Relaxed structures from a DFT study of MoBr adsorbed on Si-terminated tetragonal MoSi2(112) precovered with 7.3 Si per nm²

They can include metastable forms and reference structures, such as a clean host or a free molecule. Learned potentials proposed many of the starting structures, and made any amorphous part.

A slab (BrMo25Si69), relaxed in rev-vdW-DF2 with the first 48 atoms held:
95
Lattice="12.8556 0 0 -3.222 9.6417 0 0 0 25" pbc="T T F"
Si 3.178 3.18 6
Si 9.606 3.18 6
Si -0.039 6.394 6
Si 6.389 6.394 6
Si 3.172 9.608 6
Si 9.6 9.608 6
Si 5.609 2.397 6.673
Si 12.036 2.397 6.673
Si 2.392 5.611 6.673
Si 8.82 5.611 6.673
Si -0.825 8.825 6.673
Si 5.603 8.825 6.673
Mo 1.581 1.583 7.321
Mo 8.009 1.583 7.321
Mo 4.793 4.797 7.321
Mo 11.22 4.797 7.321
Mo 1.576 8.011 7.321
Mo 8.004 8.011 7.321
Si 3.982 0.769 7.968
Si 10.41 0.769 7.968
Si 0.765 3.983 7.968
Si 7.193 3.983 7.968
Si 3.977 7.197 7.968
Si 10.404 7.197 7.968
Si 3.196 3.199 8.641
Si 9.624 3.199 8.641
Si -0.02 6.413 8.641
Si 6.407 6.413 8.641
Si 3.191 9.627 8.641
Si 9.619 9.627 8.641
Mo 5.597 2.385 9.289
Mo 12.024 2.385 9.289
Mo 2.38 5.599 9.289
Mo 8.808 5.599 9.289
Mo -0.836 8.813 9.289
Mo 5.591 8.813 9.289
Si 1.57 1.571 9.937
Si 7.997 1.571 9.937
Si 4.781 4.785 9.937
Si 11.209 4.785 9.937
Si 1.564 7.999 9.937
Si 7.992 7.999 9.937
Si 4 0.787 10.609
Si 10.428 0.787 10.609
Si 0.784 4.001 10.609
Si 7.212 4.001 10.609
Si 3.995 7.215 10.609
Si 10.423 7.215 10.609
Mo 3.178 3.198 11.258
Mo 9.606 3.183 11.271
Mo -0.038 6.397 11.288
Mo 6.418 6.392 11.299
Mo 3.175 9.614 11.298
Mo 9.605 9.622 11.289
Si 12.02 2.385 11.946
Si 2.382 5.602 11.917
Si 8.815 5.584 11.937
Si -0.83 8.812 11.94
Si 5.585 8.817 11.899
Si 5.582 2.366 11.971
Si 1.597 1.583 12.529
Si 4.78 4.802 12.547
Si 11.218 4.824 12.525
Si 8.026 8.02 12.485
Si 7.993 1.551 12.555
Si 1.578 8.013 12.579
Mo 3.964 0.792 13.225
Mo 10.424 0.752 13.226
Mo 0.801 4.022 13.239
Mo 4.037 7.245 13.2
Mo 10.404 7.274 13.249
Mo 7.266 3.997 13.285
Si 0.006 0.058 13.842
Si 9.654 3.143 13.77
Si 3.194 3.185 13.786
Si 6.44 6.388 13.848
Si 0.044 6.432 13.891
Si 3.098 9.576 13.94
Si 2.398 5.673 14.529
Si 5.616 8.768 14.512
Si 8.947 5.472 14.603
Si -0.688 8.697 14.609
Si 7.372 1.962 14.997
Si 0.922 2.075 14.953
Si 5.039 4.343 14.99
Si -1.351 4.384 14.981
Si 8.153 8.046 15.014
Mo 1.633 7.912 15.154
Si 11.381 1.988 15.348
Si 4.983 1.953 15.376
Si 2.852 0.965 15.878
Si 4.17 6.455 15.901
Si 9.324 0.876 15.961
Si 10.552 6.414 16.006
Br 1.036 7.717 17.557
